Relaxed structures from a DFT study of gaseous HOBr; name: hypobromous acid

They can include metastable forms and fragments. An ion may have rearranged or come apart. Learned potentials proposed many of the starting structures.

The neutral form of OHBr (1 Br, 1 H and 1 O atoms, singlet), relaxed in ωB97X-D3(BJ):
3
pbc="F F F"
O 0.393 0.349 -0.315
H 0.89 -0.422 -0.012
Br -1.282 0.073 0.327

The cation of OHBr (1 Br, 1 H and 1 O atoms, charge +1, doublet), relaxed in ωB97X-D3(BJ):
3
pbc="F F F"
O 0.305 0.334 -0.314
H 0.936 -0.37 -0.039
Br -1.241 0.037 0.353

The anion of OHBr (1 Br, 1 H and 1 O atoms, charge -1, doublet), relaxed in ωB97X-D3(BJ):
3
pbc="F F F"
O -1.346 -0.26 -0.358
H -0.395 -0.077 -0.104
Br 1.74 0.337 0.462
